Relaxed surfaces of UO3 (Pm-3m)

Miller indices refer to the conventional cell with roughly a = 4.2 Å. A slab's termination, or an adsorbate's site, needn't be the most stable one. Unless it was free, the lattice is the bulk crystal's, which may come from another functional.

A (100) slab (12 O and 4 U atoms), relaxed in r2SCAN with the first 2 atoms held:
16
Lattice="5.8553 0 0 0 5.8553 0 0 0 23.7006" pbc="T T F"
O 0 0 10.599
O 2.928 2.928 10.599
O 5.853 0.001 6.853
U 2.926 2.929 8.443
O 1.738 1.365 8.496
O 4.486 1.747 8.49
O 1.366 4.112 8.491
O 4.114 4.493 8.497
U 5.854 0.001 8.637
U 2.929 2.927 12.561
O 4.297 1.182 12.708
O 1.189 1.564 12.702
O 4.668 4.29 12.702
O 1.561 4.672 12.707
U 0.001 5.855 12.755
O 2.929 2.927 14.346

A (100) slab (12 O and 4 U atoms), relaxed in r2SCAN with the first 7 atoms held:
16
Lattice="5.8553 0 0 0 5.8553 0 0 0 23.7006" pbc="T T F"
O 5.853 0.001 6.854
U 2.926 2.929 8.444
O 1.738 1.365 8.497
O 4.486 1.747 8.491
O 1.366 4.112 8.492
O 4.114 4.493 8.498
U 5.854 0.001 8.638
O 5.854 0.002 10.516
O 2.926 2.929 10.781
U 2.926 2.929 12.68
U 5.854 0.001 12.764
O 4.277 1.144 12.76
O 1.145 1.582 12.757
O 4.708 4.276 12.757
O 1.576 4.714 12.76
O 2.926 2.929 14.46

A (100) slab with H added as an adsorbate (1 H, 12 O and 4 U atoms, net moment 1 μB), relaxed in r2SCAN with the first 7 atoms held:
17
Lattice="5.8553 0 0 0 5.8553 0 0 0 23.7006" pbc="T T F"
O 5.853 0.001 6.854
U 2.926 2.929 8.444
O 1.738 1.365 8.497
O 4.486 1.747 8.491
O 1.366 4.112 8.492
O 4.114 4.493 8.498
U 5.854 0.001 8.638
O 0.003 0.004 10.522
O 2.956 2.936 10.769
H 0.234 2.685 12.736
U 3.001 2.957 12.674
O 4.901 3.914 12.704
O 4.159 0.949 12.781
O 0.927 1.973 12.756
O 1.688 4.858 12.78
U 5.831 5.8 12.757
O 3.002 2.957 14.458

A (100) slab with H added as an adsorbate (1 H, 12 O and 4 U atoms, net moment 1 μB), relaxed in r2SCAN with the first 7 atoms held:
17
Lattice="5.8553 0 0 0 5.8553 0 0 0 23.7006" pbc="T T F"
O 5.853 0.001 6.854
U 2.926 2.929 8.444
O 1.738 1.365 8.497
O 4.486 1.747 8.491
O 1.366 4.112 8.492
O 4.114 4.493 8.498
U 5.854 0.001 8.638
O 5.827 0.036 10.544
O 2.967 2.895 10.71
O 1.524 1.216 12.743
U 2.954 2.898 12.673
O 4.378 4.585 12.736
U 0.02 5.833 12.754
O 1.256 4.313 12.88
O 4.636 1.477 13.107
O 2.877 2.958 14.765
H 3.53 2.451 15.259
